Relaxed crystal structures

Li3GaGeO5 (Pna21), relaxed in r2SCAN:
{"group": "Pna2_1", "cell": {"a": 5.448, "b": 15.781, "c": 4.931}, "sites": [["Li", "4a", 0.161, 0.0045, 0], ["Li", "4a", 0.1706, 0.1969, 0.0026], ["Li", "4a", 0.1757, 0.5967, 0.0027], ["Ga", "4a", 0.1699, 0.7993, 0.0031], ["Ge", "4a", 0.1609, 0.4035, 0.9975], ["O", "4a", 0.1416, 0.6022, 0.3947], ["O", "4a", 0.1531, 0.2053, 0.4005], ["O", "4a", 0.1796, 0.9918, 0.393], ["O", "4a", 0.1791, 0.3946, 0.3605], ["O", "4a", 0.1829, 0.8089, 0.3807]]}

Li2GeO3 (Cmc21), relaxed in r2SCAN:
{"group": "Cmc2_1", "cell": {"a": 9.583, "b": 5.449, "c": 4.852}, "sites": [["Li", "8b", 0.1755, 0.342, 0.015], ["Ge", "4a", 0, 0.1791, 0.5062], ["O", "8b", 0.1532, 0.3186, 0.4124], ["O", "4a", 0, 0.1346, 0.8771]]}

NH4GeF3 (R3m), relaxed in r2SCAN:
{"group": "R3m", "cell": {"a": 7.188, "c": 9.999}, "sites": [["N", "3a", 0, 0, 0], ["H", "3a", 0, 0, 0.1019], ["H", "9b", 0.0788, 0.9212, 0.9681], ["Ge", "3a", 0, 0, 0.3732], ["F", "9b", 0.2134, 0.7866, 0.9309]]}

RbGeF3 (R3m), relaxed in r2SCAN:
{"group": "R3m", "cell": {"a": 7.357, "c": 7.541}, "sites": [["Rb", "3a", 0, 0, 0], ["Ge", "3a", 0, 0, 0.4707], ["F", "9b", 0.2155, 0.7845, 0.9986]]}

Ge2(OH)3F (P31m), relaxed in r2SCAN:
{"group": "P31m", "cell": {"a": 5.429, "c": 4.42}, "sites": [["Ge", "2b", "1/3", "2/3", 0.5], ["O", "3c", 0.4282, 0, 0.2589], ["H", "3c", 0.2604, 0, 0.1542], ["F", "1a", 0, 0, 1.0391]]}

Li7Ge2VO10 (Cm), relaxed in r2SCAN:
{"group": "Cm", "cell": {"a": 5.3, "b": 15.768, "c": 5.017, "beta": 89.86}, "sites": [["V", "2a", 0, 0, 0], ["Li", "4b", 0.4979, 0.1014, 0.0039], ["Li", "4b", 0.0027, 0.1991, -0.0033], ["Li", "2a", 0.3388, 0, 0.493], ["Li", "4b", 0.8284, 0.0967, 0.4968], ["Ge", "4b", 0.3487, 0.1974, 0.5219], ["O", "2a", 0.9931, 0, 0.3426], ["O", "4b", 0.4843, 0.1083, 0.3877], ["O", "4b", 0.0274, 0.2108, 0.3986], ["O", "2a", 0.305, 0, 0.892], ["O", "4b", 0.851, 0.0896, 0.8874], ["O", "4b", 0.3393, 0.2022, 0.8636]]}

GeHPO3·H2O (P1), relaxed in r2SCAN:
{"group": "P1", "cell": {"a": 5.226, "b": 5.204, "c": 4.515, "alpha": 85.89, "beta": 89.13, "gamma": 119.81}, "sites": [["Ge", "1a", 0.3333, 0.6667, 0.729], ["P", "1a", 0.6759, 0.346, 0.5833], ["H", "1a", 0.6568, 0.3076, 0.8948], ["O", "1a", 0.4918, 0.4882, 0.4863], ["O", "1a", 0.5531, 0.0386, 0.4664], ["O", "1a", 1.0009, 0.5477, 0.4768], ["O", "1a", 0.963, 0.9904, 0.013], ["H", "1a", 1.0513, 0.8969, 0.1331], ["H", "1a", 0.8364, 1.0085, 0.1593]]}

GeHPO3 (Pc), relaxed in r2SCAN:
{"group": "Pc", "cell": {"a": 4.552, "b": 6.736, "c": 6.514, "beta": 103.73}, "sites": [["Ge", "2a", 0.812, 0.1983, 0.205], ["P", "2a", 0.2028, 0.2001, 0.8587], ["H", "2a", 0.2635, 0.3532, 0.7301], ["O", "2a", 0.0475, 0.3002, 0.0159], ["O", "2a", 0.5031, 0.1015, 0.9681], ["O", "2a", 1.0026, 0.0551, 0.7076]]}

CaGeO2(OH)2 (Fdd2), relaxed in r2SCAN:
{"group": "Fdd2", "cell": {"a": 10.039, "b": 10.147, "c": 6.537}, "sites": [["Ge", "8a", 0, 0, 0], ["Ca", "8a", 0, 0, 0.5282], ["O", "16b", 0.128, -0.053, 0.173], ["O", "16b", 0.0557, 0.128, -0.152], ["H", "16b", 0.2037, 0.0133, 0.1488]]}

Li2BaGeO4 (I-42m), relaxed in r2SCAN:
{"group": "I-42m", "cell": {"a": 5.392, "c": 7.15}, "sites": [["Li", "4d", 0, 0.5, 0.25], ["Ba", "2a", 0, 0, 0], ["Ge", "2b", 0, 0, 0.5], ["O", "8i", 0.1861, 0.1861, 0.352]]}

Li2BaGeO4 (P3121), relaxed in r2SCAN:
{"group": "P3_121", "cell": {"a": 5.267, "c": 13.063}, "sites": [["Ba", "3a", 0.4001, 0, "1/3"], ["Ge", "3b", 0.287, 0, "5/6"], ["Li", "6c", 0.9396, 0.3482, 0.9135], ["O", "6c", 0.5053, 0.0463, 0.9422], ["O", "6c", 0.246, 0.3148, 0.8325]]}

Li2BaGeO4 (P63cm), relaxed in r2SCAN:
{"group": "P6_3cm", "cell": {"a": 8.352, "c": 10.629}, "sites": [["Ba", "6c", 0.5796, 0, 0.327], ["Ge", "2a", 0, 0, 0.3328], ["Ge", "4b", "1/3", "2/3", 0.0806], ["Li", "6c", 0.2421, 0, 0.112], ["Li", "6c", 0.7504, 0, 0.9749], ["O", "2a", 0, 0, 0.5031], ["O", "4b", "1/3", "2/3", 0.2458], ["O", "6c", 0.2032, 0, 0.2903], ["O", "12d", 0.437, 0.2136, 0.0272]]}
